Relaxed structures: Pnma SrGd2O4(100) on R-3m Al4C3(0001)

1 cell of SrGd2O4(100) on 4 of Al4C3(0001), with [010] along [1-210]; the film is strained by −3.5% and −3.7% in the plane and +3.2% along its normal. The learned potential PET-MAD placed the film on the substrate, for up to three pairs of terminations. DFT then relaxed up to 6 Å on each side of the interface, with the rest of the substrate held and the rest of the film rigid, and the same atoms of each slab alone.

The interface (48 Al, 36 C, 16 Gd, 32 O and 8 Sr atoms), relaxed in r2SCAN+rVV10:
140
Lattice="3.3304 0 0 0 11.5369 0 0 0 60.48" pbc="T T F"
Al 3.329 1.918 7.69
Al 1.663 4.802 7.69
Al 3.329 7.687 7.69
Al 1.663 10.571 7.69
C 1.663 2.879 7.927
C 3.329 5.763 7.927
C 1.663 8.647 7.927
C 3.329 11.532 7.927
Al 1.667 2.881 9.868
Al 0.002 5.765 9.868
Al 1.667 8.649 9.868
Al 0.002 11.533 9.868
C 0 1.919 10.875
C 1.665 4.804 10.875
C 0 7.688 10.875
C 1.665 10.572 10.875
Al 1.667 0.957 11.857
Al 0.001 3.841 11.857
Al 1.667 6.725 11.857
Al 0.001 9.609 11.857
C 1.665 0.961 13.766
C 0 3.846 13.766
C 1.665 6.73 13.766
C 0 9.614 13.766
Al 0 1.923 14.103
Al 1.665 4.807 14.103
Al 0 7.691 14.103
Al 1.665 10.575 14.103
Al 1.665 0.961 15.922
Al 0 3.846 15.922
Al 1.665 6.73 15.922
Al 0 9.614 15.922
C 0 1.923 16.259
C 1.665 4.807 16.259
C 0 7.691 16.259
C 1.665 10.575 16.259
Al 0 1.923 18.171
Al 1.665 4.807 18.171
Al 0 7.691 18.171
Al 1.665 10.575 18.171
C 1.665 0.961 19.162
C 0 3.846 19.162
C 1.665 6.73 19.162
C 0 9.614 19.162
Al 0 0 20.153
Al 1.665 2.884 20.153
Al 0 5.769 20.153
Al 1.665 8.653 20.153
C 0 0 22.065
C 1.665 2.884 22.065
C 0 5.769 22.065
C 1.665 8.653 22.065
Al 1.665 0.961 22.403
Al 0 3.846 22.403
Al 1.665 6.73 22.403
Al 0 9.614 22.403
Al 0 0 24.221
Al 1.665 2.884 24.221
Al 0 5.769 24.221
Al 1.665 8.653 24.221
C 1.665 0.961 24.558
C 0 3.846 24.558
C 1.665 6.73 24.558
C 0 9.614 24.558
Al 1.665 1.017 26.46
Al 0 3.86 26.482
Al 1.665 6.681 26.459
Al 0 9.584 26.484
C 0 0.027 27.433
C 0 5.744 27.433
C 1.665 2.892 27.469
C 1.665 8.639 27.503
Al 0 7.543 28.419
Al 1.666 10.693 28.395
Al 0 1.97 28.492
Al 1.666 4.806 28.553
Al 1.665 8.685 30.135
C 0 7.691 30.341
C 1.666 10.6 30.328
C 0 1.926 30.43
C 1.666 4.807 30.46
Al 0 0.01 30.572
Al 1.666 2.898 30.714
Al 0.001 5.723 30.991
O 0.001 5.948 32.831
Sr 1.667 7.949 32.852
O 0.002 9.473 33.844
Gd 1.667 5.067 34.243
Gd 1.667 11.026 34.432
O 1.667 2.914 34.472
O 1.667 7.178 35.152
O 0.002 0.488 35.294
Gd 0.002 2.594 35.934
O 0.002 4.881 35.877
Gd 0.001 8.354 35.981
O 1.667 9.917 36.407
O 1.667 1.829 37.417
Sr 1.667 5.55 37.733
Sr 0.002 11.4 37.757
O 0.001 7.598 38.097
O 0.003 4.122 39.011
Gd 1.667 2.606 39.539
Gd 1.666 8.361 39.506
O 1.667 10.574 39.537
O 0.002 1.421 40.267
O 1.666 6.369 40.421
Gd 0.002 5.177 41.138
O 0.001 8.748 41.14
Gd 0.002 10.959 41.172
O 1.667 3.663 41.669
O 1.667 0.088 42.564
Sr 0.001 2.217 42.922
Sr 1.666 7.985 42.942
O 0.003 5.857 43.303
O 0.002 9.428 44.2
O 1.667 2.976 44.727
Gd 1.669 5.189 44.693
Gd 1.667 10.942 44.729
O 0.001 0.595 45.451
O 1.668 7.182 45.607
O 0.003 4.803 46.328
Gd 0.002 8.371 46.327
Gd 0.002 2.591 46.361
O 1.668 9.888 46.853
O 1.667 1.901 47.734
Sr 1.667 5.646 48.088
Sr 0.003 11.311 48.107
O 0.002 7.605 48.42
O 0.001 4.125 49.422
Gd 1.667 2.571 49.846
Gd 1.667 8.367 49.926
O 1.669 10.636 49.879
O 0.003 1.443 50.593
O 1.667 6.255 50.598
Gd 0.002 5.186 51.331
O 0.002 8.746 51.282
Gd 0.002 10.879 51.51
O 1.665 3.707 52.085
O 1.668 0.308 52.766
Sr 0.005 2.047 53.008

The strained slab of Pnma SrGd2O4(100) alone (16 Gd, 32 O and 8 Sr atoms), relaxed in r2SCAN+rVV10:
56
Lattice="3.3304 0 0 0 11.5369 0 0 0 33.6" pbc="T T F"
Sr 1.672 7.844 6.636
O 0.007 6.066 6.814
O 0.007 9.491 7.529
Gd 1.672 5.112 8.103
Gd 1.672 10.991 8.322
O 1.672 2.948 8.376
O 1.672 7.243 8.977
O 0.007 0.495 9.135
Gd 0.007 2.618 9.8
O 0.007 4.92 9.798
Gd 0.007 8.328 9.836
O 1.672 9.91 10.252
O 1.672 1.808 11.295
Sr 1.672 5.539 11.608
Sr 0.007 11.408 11.62
O 0.006 7.612 11.953
O 0.007 4.115 12.88
Gd 1.672 2.599 13.408
Gd 1.671 8.354 13.374
O 1.672 10.567 13.406
O 0.007 1.414 14.135
O 1.671 6.362 14.289
Gd 0.006 5.17 15.006
O 0.006 8.741 15.008
Gd 0.007 10.952 15.04
O 1.672 3.655 15.537
O 1.671 0.081 16.433
Sr 0.006 2.21 16.79
Sr 1.671 7.978 16.811
O 0.008 5.85 17.171
O 0.006 9.421 18.069
O 1.672 2.969 18.595
Gd 1.674 5.181 18.561
Gd 1.671 10.935 18.598
O 0.006 0.588 19.32
O 1.673 7.175 19.475
Gd 0.007 2.584 20.23
O 0.008 4.795 20.196
Gd 0.006 8.364 20.196
O 1.673 9.881 20.722
O 1.672 1.894 21.602
Sr 1.672 5.639 21.957
Sr 0.008 11.304 21.976
O 0.007 7.598 22.288
O 0.006 4.117 23.29
Gd 1.672 2.564 23.715
O 1.673 10.629 23.747
Gd 1.672 8.36 23.794
O 0.007 1.436 24.462
O 1.671 6.248 24.466
Gd 0.007 5.179 25.2
O 0.007 8.739 25.151
Gd 0.007 10.872 25.379
O 1.67 3.7 25.954
O 1.673 0.301 26.634
Sr 0.01 2.04 26.876
